Relaxed surfaces of Ca5P3 (Pnma)

Miller indices refer to the conventional cell with roughly a = 11.6 Å, b = 8.8 Å, c = 7.7 Å. A slab's termination, or an adsorbate's site, needn't be the most stable one. Unless it was free, the lattice is the bulk crystal's, which may come from another functional.

A (001) slab (40 Ca and 24 P atoms, net moment 4 μB), relaxed in r2SCAN+rVV10 with the first 24 atoms held:
64
Lattice="8.6992 0 0 0 11.8099 0 0 0 29.3242" pbc="T T F"
P 6.524 6.057 12.178
P 0.083 9.767 12.352
P 4.266 9.767 12.352
Ca 6.524 11.764 12.466
Ca 2.175 0.046 13.022
P 4.433 2.043 13.135
P 8.616 2.043 13.135
P 2.175 5.753 13.309
Ca 6.524 8.259 13.953
Ca 4.662 4.876 14.14
Ca 8.387 4.876 14.14
Ca 2.175 8.511 14.129
Ca 2.175 2.607 15.195
Ca 4.662 10.781 15.184
Ca 8.387 10.781 15.184
Ca 6.524 2.354 15.371
P 2.175 11.658 16.015
P 4.433 7.948 16.189
P 8.616 7.948 16.189
Ca 2.175 5.951 16.303
Ca 6.524 5.859 16.859
P 0.083 3.862 16.972
P 4.266 3.862 16.972
P 6.524 0.152 17.146
Ca 4.555 10.41 7.493
Ca 8.494 10.41 7.493
Ca 2.175 2.557 7.815
Ca 6.524 2.372 7.886
P 2.175 11.671 8.332
Ca 2.175 6.147 8.42
P 4.387 7.936 8.714
P 8.661 7.936 8.714
Ca 6.524 5.986 8.788
P 0.009 3.755 9.173
P 4.341 3.755 9.173
P 6.524 11.775 9.274
Ca 2.175 9.406 10.1
Ca 0.27 0.882 10.304
Ca 4.079 0.882 10.304
Ca 6.524 9.108 10.36
Ca 6.524 3.385 11.335
Ca 0.31 6.869 11.322
Ca 4.039 6.869 11.322
Ca 2.175 3.535 11.501
Ca 2.175 9.44 17.823
Ca 0.31 0.964 18.002
Ca 4.039 0.964 18.002
Ca 6.524 9.29 17.989
Ca 6.524 3.203 18.964
Ca 0.27 6.787 19.02
Ca 4.079 6.787 19.02
Ca 2.175 3.501 19.224
P 6.524 5.87 20.051
P 0.009 9.66 20.151
P 4.341 9.66 20.151
Ca 6.524 0.081 20.537
P 4.387 2.031 20.61
P 8.661 2.031 20.61
Ca 2.175 0.242 20.905
P 2.175 5.766 20.992
Ca 6.524 8.277 21.438
Ca 2.175 8.462 21.509
Ca 4.555 4.505 21.831
Ca 8.494 4.505 21.831

A (110) slab (40 Ca and 24 P atoms, net moment 4 μB), relaxed in r2SCAN+rVV10:
64
Lattice="7.6743 0 0 0 14.668 0 0 0 28.6179" pbc="T T F"
Ca 6.479 1.126 7.808
Ca 6.161 5.805 7.757
Ca 4.809 8.784 7.935
Ca 4.92 12.855 7.946
P 3.741 0.699 8.685
P 7.566 8.096 8.658
Ca 0.443 10.875 8.741
P 7.168 3.487 9.039
P 3.345 10.86 9.044
Ca 4.087 3.479 9.185
Ca 1.319 5.776 9.601
P 7.268 13.667 9.556
P 4.118 6.439 9.697
Ca 2.433 13.192 10.315
Ca 1.259 1.659 10.458
Ca 2.316 8.828 10.748
Ca 5.282 0.798 11.115
Ca 5.294 11.105 11.149
Ca 6.345 7.917 11.223
Ca 6.397 4.131 11.66
P 3.525 3.036 12.002
P 0.335 10.497 12.125
P 0.616 6.199 12.37
Ca 3.518 5.96 12.514
Ca 7.427 13.4 12.547
P 4.399 13.228 12.655
P 7.35 1.712 13.14
P 4.205 8.939 13.055
Ca 2.471 0.648 13.438
Ca 2.608 11.465 13.941
Ca 1.409 8.303 14.012
Ca 1.423 3.958 14.112
Ca 6.251 10.71 14.506
Ca 6.265 6.365 14.606
Ca 5.066 3.203 14.677
Ca 5.203 14.02 15.18
P 0.324 12.956 15.478
P 3.469 5.729 15.563
P 3.276 1.44 15.962
Ca 0.248 1.268 16.071
Ca 4.157 8.708 16.104
P 7.059 8.468 16.248
P 7.34 4.171 16.492
P 4.149 11.632 16.615
Ca 1.278 10.537 16.958
Ca 1.329 6.751 17.395
Ca 2.38 3.563 17.469
Ca 2.392 13.869 17.503
Ca 5.359 5.84 17.87
Ca 6.415 13.009 18.16
Ca 5.242 1.476 18.303
P 3.556 8.228 18.92
Ca 6.356 8.892 19.017
P 0.407 1.001 19.062
Ca 3.587 11.189 19.433
P 4.33 3.808 19.574
P 0.506 11.181 19.579
Ca 7.231 3.793 19.877
P 3.933 13.969 19.933
P 0.108 6.572 19.96
Ca 2.754 1.813 20.672
Ca 2.865 5.884 20.683
Ca 1.195 13.542 20.81
Ca 1.513 8.863 20.861

A (201) slab (60 Ca and 36 P atoms, net moment 9.9 μB), relaxed in r2SCAN+rVV10 with the first 35 atoms held:
96
Lattice="8.6992 0 0 0 19.3663 0 0 0 28.6111" pbc="T T F"
Ca 0.312 2.562 11.741
Ca 4.037 2.562 11.741
Ca 6.524 0.192 12.208
P 6.524 10.224 12.19
Ca 0.312 11.417 12.378
Ca 4.037 11.417 12.378
Ca 4.662 7.949 12.45
Ca 8.387 7.949 12.45
P 2.175 9.142 12.638
Ca 2.175 19.174 12.62
Ca 4.662 16.804 13.087
Ca 8.387 16.804 13.087
P 0.083 5.086 13.374
P 4.266 5.086 13.374
Ca 6.524 13.638 13.533
Ca 2.175 13.932 13.626
Ca 6.524 3.109 14.183
P 4.433 0.935 14.272
P 8.616 0.935 14.272
P 2.175 16.681 14.289
Ca 2.175 3.124 14.491
Ca 2.175 6.89 14.621
Ca 6.524 6.394 14.887
Ca 6.524 10.16 15.017
P 0.083 12.349 15.236
P 4.266 12.349 15.236
P 6.524 15.97 15.22
Ca 2.175 10.175 15.325
Ca 6.524 18.719 15.882
Ca 2.175 19.013 15.975
P 4.433 8.198 16.134
P 8.616 8.198 16.134
Ca 0.312 15.846 16.421
Ca 4.037 15.846 16.421
P 6.524 4.142 16.87
Ca 4.367 13.294 7.356
Ca 8.682 13.294 7.356
Ca 6.524 6.614 7.638
P 6.524 15.037 7.737
Ca 0.034 16.897 7.681
Ca 4.315 16.897 7.681
P 2.175 15.047 7.818
Ca 2.175 6.041 7.925
Ca 4.694 3.682 8.407
Ca 8.355 3.682 8.407
Ca 6.524 0.293 8.897
Ca 2.175 0.449 9.083
P 0.069 11.195 9.141
P 4.28 11.195 9.141
P 2.175 3.302 9.546
P 4.42 6.843 9.503
P 8.629 6.843 9.503
Ca 6.524 9.453 9.524
Ca 2.175 9.314 9.64
Ca 2.175 12.975 9.957
Ca 6.524 12.754 10.132
Ca 6.524 16.097 10.398
P 0.038 18.337 10.43
P 4.312 18.337 10.43
P 6.524 2.67 10.474
Ca 2.175 16.161 10.62
Ca 6.524 5.419 11.255
Ca 2.175 5.697 11.284
P 4.395 14.337 11.628
P 8.654 14.337 11.628
Ca 6.524 13.454 16.821
P 2.175 3.529 17.185
Ca 2.175 13.087 17.233
Ca 0.156 5.435 17.271
Ca 4.194 5.435 17.271
Ca 4.547 2.061 17.448
Ca 8.501 2.061 17.448
Ca 4.629 10.738 17.851
Ca 8.419 10.738 17.851
P 0.04 18.37 18.066
P 4.31 18.37 18.066
Ca 2.175 7.902 18.319
Ca 6.524 7.73 18.431
Ca 6.524 16.53 18.734
P 4.363 14.273 18.986
P 8.686 14.273 18.986
Ca 2.175 16.51 19.091
P 2.175 10.556 19.216
Ca 2.175 0.879 19.739
P 0.079 6.613 19.825
P 4.27 6.613 19.825
P 6.524 10.278 19.981
Ca 6.524 4.446 20.088
Ca 6.524 0.749 20.228
P 4.405 2.479 20.235
P 8.644 2.479 20.235
Ca 2.175 4.423 20.18
Ca 6.524 13.018 20.355
Ca 2.175 12.977 20.52
Ca 0.136 9.09 21.018
Ca 4.214 9.09 21.018
